Relaxed structures: Pt(001) on Sr-ended SrZrO3(010) (orthorhombic perovskite structure)

The metal film is strained to fit the substrate, and the learned potential PET-MAD placed it. DFT then relaxed the substrate's upper half and the film's two nearest planes, with the rest of the film rigid.

The interface (24 O, 36 Pt, 8 Sr and 8 Zr atoms), relaxed in r2SCAN+rVV10:
76
Lattice="5.7761 5.8243 0 -5.7761 5.8243 0 0 0 25.9208" pbc="T T F"
O 1.296 4.221 5.501
O -4.184 7.133 5.5
O 1.592 7.133 5.5
O 1.295 10.045 5.501
Zr 2.826 2.943 5.811
Zr -5.714 5.855 5.811
Zr 0.062 5.855 5.811
Zr 2.826 8.767 5.811
O -1.344 1.547 6.087
O -1.545 4.459 6.086
O 4.231 4.459 6.086
O -1.344 7.371 6.087
O 2.453 2.802 7.75
Sr -0.039 3.093 7.75
O -5.341 5.714 7.75
O 0.435 5.714 7.75
Sr -2.849 6.005 7.75
Sr 2.927 6.005 7.75
O 2.453 8.626 7.75
Sr -0.039 8.917 7.75
O -1.252 1.659 9.512
O -1.653 4.569 9.552
O 4.132 4.578 9.585
O -1.216 7.498 9.584
Zr 2.883 2.909 9.818
Zr -5.763 5.824 9.833
Zr 0.015 5.821 9.81
Zr 2.856 8.735 9.83
O 1.253 4.17 9.992
O -4.097 7.051 10.029
O 1.655 7.066 10.102
O 1.205 9.962 10.123
Sr -0.061 2.815 11.555
Sr -2.867 5.687 11.761
Sr 2.925 5.672 11.762
Sr -0.057 8.515 11.786
O -2.54 2.994 11.864
O -0.289 5.806 11.86
O 5.484 6.039 11.869
O -2.658 8.804 11.877
Pt 2.094 2.925 13.734
Pt -0.043 5.005 13.792
Pt -0.043 0.809 13.872
Pt -2.117 2.909 13.911
Pt 1.891 6.782 14.537
Pt -3.864 4.883 14.561
Pt 3.802 4.866 14.599
Pt -1.959 6.805 14.573
Pt -0.011 8.761 14.665
Pt 0.115 2.974 15.505
Pt -1.778 4.722 16.323
Pt 4.011 6.992 16.293
Pt 1.813 4.781 16.393
Pt -0.012 6.741 16.439
Pt -3.978 6.929 16.36
Pt -2.01 8.751 16.445
Pt 2.004 8.752 16.431
Pt -0.012 10.781 16.445
Pt 0 0.997 18.362
Pt -1.926 2.938 18.362
Pt 1.925 2.938 18.362
Pt -3.851 4.88 18.362
Pt 0 4.88 18.362
Pt 3.85 4.88 18.362
Pt -1.926 6.821 18.362
Pt 1.925 6.821 18.362
Pt 0 8.762 18.362
Pt 0 2.938 20.325
Pt -1.926 4.88 20.325
Pt 1.925 4.88 20.325
Pt -3.851 6.821 20.325
Pt 0 6.821 20.325
Pt 3.85 6.821 20.325
Pt -1.926 8.762 20.325
Pt 1.925 8.763 20.325
Pt 0 10.704 20.325

The substrate's slab alone (24 O, 8 Sr and 8 Zr atoms), relaxed in r2SCAN+rVV10:
40
Lattice="5.7761 5.8243 0 -5.7761 5.8243 0 0 0 25.9208" pbc="T T F"
O 1.296 4.221 5.501
O -4.184 7.133 5.5
O 1.592 7.133 5.5
O 1.295 10.045 5.501
Zr 2.826 2.943 5.811
Zr -5.714 5.855 5.811
Zr 0.062 5.855 5.811
Zr 2.826 8.767 5.811
O -1.344 1.547 6.087
O -1.545 4.459 6.086
O 4.231 4.459 6.086
O -1.344 7.371 6.087
O 2.453 2.802 7.75
Sr -0.039 3.093 7.75
O -5.341 5.714 7.75
O 0.435 5.714 7.75
Sr -2.849 6.005 7.75
Sr 2.927 6.005 7.75
O 2.453 8.626 7.75
Sr -0.039 8.917 7.75
O -1.167 1.727 9.578
O -1.716 4.639 9.578
O 4.06 4.639 9.578
O -1.167 7.551 9.578
Zr 0.02 5.793 9.86
Zr -2.905 8.706 9.86
Zr 2.871 8.706 9.86
Zr 0.02 11.617 9.86
O 1.153 4.065 10.102
O -4.036 6.976 10.101
O 1.74 6.976 10.101
O 1.153 9.889 10.102
Sr -0.121 2.667 11.698
Sr -2.765 5.579 11.699
Sr 3.011 5.579 11.699
Sr -0.121 8.491 11.698
O -2.522 3.07 11.854
O -0.36 5.982 11.855
O 5.416 5.982 11.855
O -2.522 8.894 11.854

The strained film alone (36 Pt atoms), relaxed in r2SCAN+rVV10:
36
Lattice="5.7761 5.8243 0 -5.7761 5.8243 0 0 0 25.9208" pbc="T T F"
Pt -0.337 0.843 14.07
Pt -2.263 2.784 14.07
Pt 1.588 2.784 14.07
Pt -4.188 4.725 14.07
Pt -0.337 4.725 14.07
Pt 3.514 4.725 14.07
Pt -2.263 6.667 14.07
Pt 1.588 6.667 14.07
Pt -0.337 8.608 14.07
Pt -0.337 2.785 16.032
Pt -2.262 4.727 16.032
Pt 1.589 4.727 16.032
Pt -4.187 6.668 16.032
Pt -0.337 6.668 16.032
Pt 3.514 6.668 16.032
Pt -2.262 8.61 16.032
Pt 1.589 8.61 16.032
Pt -0.337 10.551 16.032
Pt -0.336 0.847 18.015
Pt -2.261 2.788 18.015
Pt 1.59 2.788 18.015
Pt -4.186 4.729 18.015
Pt -0.336 4.729 18.015
Pt 3.515 4.729 18.015
Pt -2.261 6.671 18.015
Pt 1.59 6.671 18.015
Pt -0.336 8.612 18.015
Pt -0.336 2.788 19.978
Pt -2.261 4.73 19.978
Pt 1.59 4.729 19.978
Pt -4.186 6.671 19.978
Pt -0.336 6.671 19.978
Pt 3.515 6.671 19.978
Pt -2.261 8.612 19.978
Pt 1.59 8.612 19.978
Pt -0.336 10.554 19.978
